Relaxed structures from a DFT study of interstitial F in amorphous In-Ga-Zn oxide (In:Ga:Zn = 2:1:1)

They can include metastable forms and reference structures, such as a clean host or a free molecule. Learned potentials proposed many of the starting structures, and made any amorphous part.

A periodic cell (FGa18In36O99Zn18, charge -1), relaxed in r2SCAN:
172
Lattice="13.1053 0 0 0 13.1053 0 0 0 13.1053" pbc="T T T"
O 4.901 11.438 0.13
O 2.076 2.123 0.195
O 2.071 5.531 0.325
O 12.318 1.056 0.354
O 8.965 4.356 0.442
Zn 11.603 11.302 0.357
O 6.476 0.575 0.476
In 2.885 10.999 0.479
Ga 0.992 0.649 0.613
In 10.967 4.934 0.611
O 10.193 6.997 0.574
In 8.475 12.959 0.568
Ga 8.91 9.747 0.685
In 7.934 6.291 0.91
In 5.778 2.473 1.033
In 4.176 5.655 1.007
O 7.563 8.439 0.968
O 1.84 9.351 1.273
In 0.981 7.022 1.414
O 10.263 12.308 1.385
O 4.859 8.813 1.654
In 10.943 1.305 1.892
O 12.446 5.737 1.904
O 6.119 5.799 1.928
O 8.87 1.456 1.956
O 12.569 11.275 2.008
In 5.395 12.271 2.036
O 4.405 1.348 2.249
In 2.599 2.603 2.206
O 10.918 3.448 2.294
O 1.534 0.385 2.381
O 12.663 8.275 2.442
O 9.755 9.625 2.372
Ga 0.441 9.849 2.379
O 6.995 10.947 2.494
O 3.542 11.265 2.517
O 6.916 3.119 2.6
O 2.706 7.021 2.623
In 10.657 7.68 2.564
O 3.8 4.293 2.66
O 0.585 2.915 2.756
In 8.912 3.807 2.814
O 9.145 6.014 2.817
In 6.561 8.941 2.875
In 3.25 9.028 2.982
In 10.818 11.361 3.242
Zn 7.669 1.389 3.5
In 12.535 4.392 3.468
O 6.267 0.175 3.722
O 11.584 0.533 3.733
Zn 2.305 12.129 3.735
In 5.826 4.539 3.756
Zn 3.037 5.646 3.906
O 1.489 9.941 3.957
In 0.442 1.21 4.056
Ga 4.617 1.3 4.165
Zn 7.567 11.742 4.193
O 2.725 2.123 4.345
O 4.754 9.181 4.407
O 6.941 7.71 4.469
O 9.386 12.02 4.568
O 8.975 2.118 4.707
O 7.795 4.608 4.744
O 10.327 7.827 4.68
O 4.71 5.871 4.862
In 8.591 6.553 4.892
O 3.915 12.817 4.887
O 5.459 2.693 5.039
O 11.928 10.447 4.958
O 11.452 5.006 5.056
Zn 10.144 0.627 5.152
O 1.679 5.074 5.167
Ga 0.314 9.348 5.283
O 1.126 12.704 5.262
Ga 5.136 7.59 5.381
Zn 4.735 10.975 5.372
O 0.275 7.51 5.522
O 0.232 2.694 5.601
Ga 2.025 3.284 5.613
O 6.61 10.82 5.583
Zn 10.404 9.51 5.699
O 3.084 7.785 6.036
In 8.13 3.209 6.316
In 11.512 6.766 6.298
Ga 1.742 6.565 6.378
In 11.958 3.773 6.702
In 2.886 13.023 6.744
In 12.875 12.13 6.822
O 11.046 0.205 6.866
Zn 4.992 2.445 6.926
O 9.45 6.447 6.868
O 0.754 10.146 6.927
O 3.541 11.038 6.857
O 9.249 10.172 7.036
O 2.927 2.764 7.085
O 5.773 7.395 7.073
Ga 7.473 10.733 7.132
O 10.017 3.209 7.233
O 11.254 8.555 7.387
In 2.655 9.283 7.415
O 6.931 2.055 7.595
O 7.951 12.399 7.75
O 1.156 0.301 7.887
O 4.565 0.631 7.944
O 7.484 4.713 7.888
O 2.385 5.437 7.885
O 12.207 5.489 7.878
Zn 5.725 5.689 7.863
Zn 10.705 1.737 8.199
O 1.097 7.753 8.15
O 4.995 3.946 8.318
In 9.962 12.015 8.265
Zn 6.479 0.309 8.361
Ga 8.957 5.634 8.443
O 12.415 2.744 8.611
Zn 5.56 8.518 8.603
In 9.524 8.752 8.631
O 7.009 9.758 8.612
O 11.968 11.294 8.598
Ga 3.157 3.87 8.671
In 12.731 9.26 8.685
Ga 0.751 1.677 9.055
Zn 6.723 3.314 9.114
O 3.82 9.166 9.108
Ga 1.456 6.305 9.21
O 8.373 7.22 9.337
Zn 3.541 0.677 9.602
O 10.039 0.684 9.634
O 2.361 2.397 9.677
O 5.537 6.709 9.741
O 9.336 10.604 9.796
In 11.8 4.556 9.873
O 9.774 4.861 9.888
O 2.691 12.052 9.979
O 0.68 5.006 10.209
O 11.227 8.561 10.178
Ga 3.737 10.577 10.241
O 0.871 9.816 10.342
O 7.2 13.078 10.415
O 0.164 0.782 10.539
O 3.496 4.606 10.49
In 7.391 10.77 10.53
O 5.365 11.309 10.503
O 2.439 7.125 10.595
Ga 8.529 1.223 10.655
O 7.73 2.867 10.653
Ga 7.108 7.164 10.687
In 0.745 11.9 10.751
Ga 4.108 6.293 10.876
Zn 10.79 10.387 10.984
O 4.421 1.346 11.188
F 11.34 2.978 11.323
O 6.726 8.87 11.282
In 11.431 0.847 11.506
Zn 8.627 4.37 11.527
Ga 1.738 8.613 11.451
O 11.879 11.816 11.631
In 3.216 2.949 11.756
In 5.547 12.909 11.829
O 11.887 5.585 11.946
O 7.606 5.99 11.935
O 3.256 9.648 11.886
Zn 0.844 5.589 12.014
In 11.409 7.706 12.111
O 9.461 0.969 12.216
O 4.655 6.937 12.492
O 0.434 7.772 12.482
O 8.097 11.086 12.711
In 5.413 8.928 12.845
O 10.559 9.61 12.795
O 1.469 12.232 12.769
O 4.648 3.761 13.084

A periodic cell (FGa18In36O99Zn18, charge -1), relaxed in HSE06:
172
Lattice="13.1053 0 0 0 13.1053 0 0 0 13.1053" pbc="T T T"
O 2.104 2.106 0.184
O 12.314 1.079 0.345
O 2.088 5.543 0.287
O 4.435 12.197 0.274
O 6.587 0.67 0.389
O 9.01 4.347 0.373
Zn 11.654 11.312 0.358
In 2.846 10.978 0.519
Ga 0.991 0.656 0.62
In 10.97 4.931 0.613
O 10.204 6.991 0.601
In 8.494 12.932 0.572
Ga 8.933 9.715 0.673
In 7.962 6.193 0.907
In 4.159 5.57 0.987
O 7.58 8.38 0.999
In 5.86 2.483 1.051
O 1.801 9.321 1.306
In 1.01 7.02 1.386
O 10.29 12.292 1.376
O 4.883 9.043 1.552
O 12.538 5.652 1.811
In 10.946 1.298 1.883
O 6.109 5.793 1.883
O 8.893 1.407 1.958
O 12.543 11.205 2.051
In 5.298 12.344 2.109
In 2.626 2.576 2.207
O 4.465 1.427 2.3
O 10.913 3.443 2.302
O 1.543 0.404 2.39
O 12.639 8.198 2.429
O 9.715 9.62 2.378
Ga 0.406 9.78 2.429
O 6.914 11.012 2.494
O 6.99 3.172 2.6
O 2.748 7.021 2.582
In 10.622 7.7 2.57
O 3.511 11.196 2.6
O 3.8 4.286 2.663
O 0.628 2.914 2.774
O 9.154 5.981 2.826
In 3.25 9.023 2.945
In 6.53 9.019 2.892
In 8.979 3.806 2.996
In 10.797 11.35 3.239
In 12.553 4.385 3.414
Zn 7.681 1.4 3.469
O 11.601 0.566 3.721
In 5.837 4.546 3.738
Zn 2.278 12.126 3.744
O 6.271 0.213 3.754
Zn 3.059 5.66 3.893
O 1.463 9.869 3.979
In 0.451 1.223 4.063
Ga 4.62 1.347 4.204
Zn 7.54 11.771 4.205
O 2.741 2.135 4.362
O 6.949 7.739 4.432
O 4.748 9.141 4.363
O 9.373 12.055 4.527
O 8.984 2.173 4.685
O 10.32 7.812 4.672
O 7.787 4.634 4.775
O 4.741 5.89 4.835
In 8.573 6.58 4.881
O 3.918 12.838 4.873
O 11.504 4.981 5.015
O 11.898 10.404 4.957
Zn 10.157 0.645 5.125
O 5.468 2.742 5.052
O 1.73 5.09 5.178
Ga 0.302 9.339 5.321
Zn 4.723 10.957 5.332
O 1.106 12.705 5.264
Ga 5.151 7.595 5.381
O 0.256 2.687 5.615
Ga 2.035 3.297 5.616
O 0.286 7.501 5.569
O 6.598 10.784 5.563
Zn 10.397 9.478 5.739
O 3.107 7.796 6.104
In 8.123 3.221 6.327
In 11.521 6.733 6.27
Ga 1.77 6.568 6.389
In 11.953 3.751 6.673
In 2.884 12.986 6.716
O 11.045 0.202 6.843
O 9.479 6.356 6.794
O 3.505 11.011 6.79
In 12.865 12.138 6.832
Zn 4.975 2.474 6.938
O 0.747 10.157 6.944
O 2.933 2.807 7.096
O 5.796 7.419 7.07
O 9.179 10.075 7.064
Ga 7.437 10.724 7.132
O 10.021 3.182 7.199
O 11.257 8.504 7.396
In 2.644 9.297 7.465
O 6.916 2.072 7.576
O 7.971 12.416 7.627
O 12.191 5.453 7.842
O 1.179 0.272 7.89
O 4.557 0.606 7.889
O 7.485 4.707 7.895
O 2.381 5.464 7.907
Zn 5.743 5.705 7.863
Zn 10.71 1.719 8.188
O 1.096 7.79 8.194
In 9.923 12.007 8.236
Zn 6.499 0.31 8.296
O 4.987 3.972 8.338
Ga 8.986 5.612 8.386
O 11.88 11.249 8.511
O 12.416 2.725 8.59
Zn 5.53 8.536 8.602
Ga 3.146 3.886 8.682
In 9.594 8.75 8.68
In 12.72 9.273 8.678
O 6.809 9.948 8.652
Ga 0.744 1.657 9.044
Zn 6.705 3.303 9.121
O 3.826 9.266 9.143
Ga 1.471 6.338 9.23
O 8.375 7.221 9.227
Zn 3.536 0.715 9.547
O 10.01 0.651 9.595
O 2.33 2.408 9.67
O 5.537 6.725 9.739
In 11.807 4.548 9.836
O 9.795 4.882 9.848
O 9.298 10.595 9.796
O 2.77 12.089 10.082
O 0.655 5.053 10.2
O 11.222 8.567 10.194
O 0.831 9.848 10.329
O 7.139 13.035 10.34
Ga 3.777 10.589 10.379
O 0.146 0.739 10.507
O 3.473 4.61 10.505
Ga 8.5 1.16 10.625
O 7.765 2.828 10.615
Ga 7.171 7.097 10.611
O 2.465 7.165 10.591
In 7.37 10.76 10.583
In 0.798 11.903 10.824
Ga 4.104 6.29 10.865
O 4.534 1.48 11.011
Zn 10.761 10.398 10.996
O 5.384 11.128 11.018
F 11.34 2.946 11.259
O 6.885 8.781 11.279
Ga 1.701 8.637 11.437
In 11.427 0.821 11.494
Zn 8.662 4.331 11.493
O 11.876 11.807 11.62
In 3.255 2.927 11.748
In 5.51 13.033 11.84
O 11.854 5.581 11.934
O 7.621 5.962 11.906
O 3.142 9.687 11.938
Zn 0.8 5.578 12.023
In 11.407 7.692 12.122
O 9.455 0.878 12.163
O 4.678 6.854 12.498
O 0.419 7.763 12.463
O 10.569 9.586 12.797
O 8.093 11.049 12.752
In 5.689 8.629 12.898
O 1.339 12.171 12.854
O 4.664 3.705 13.104
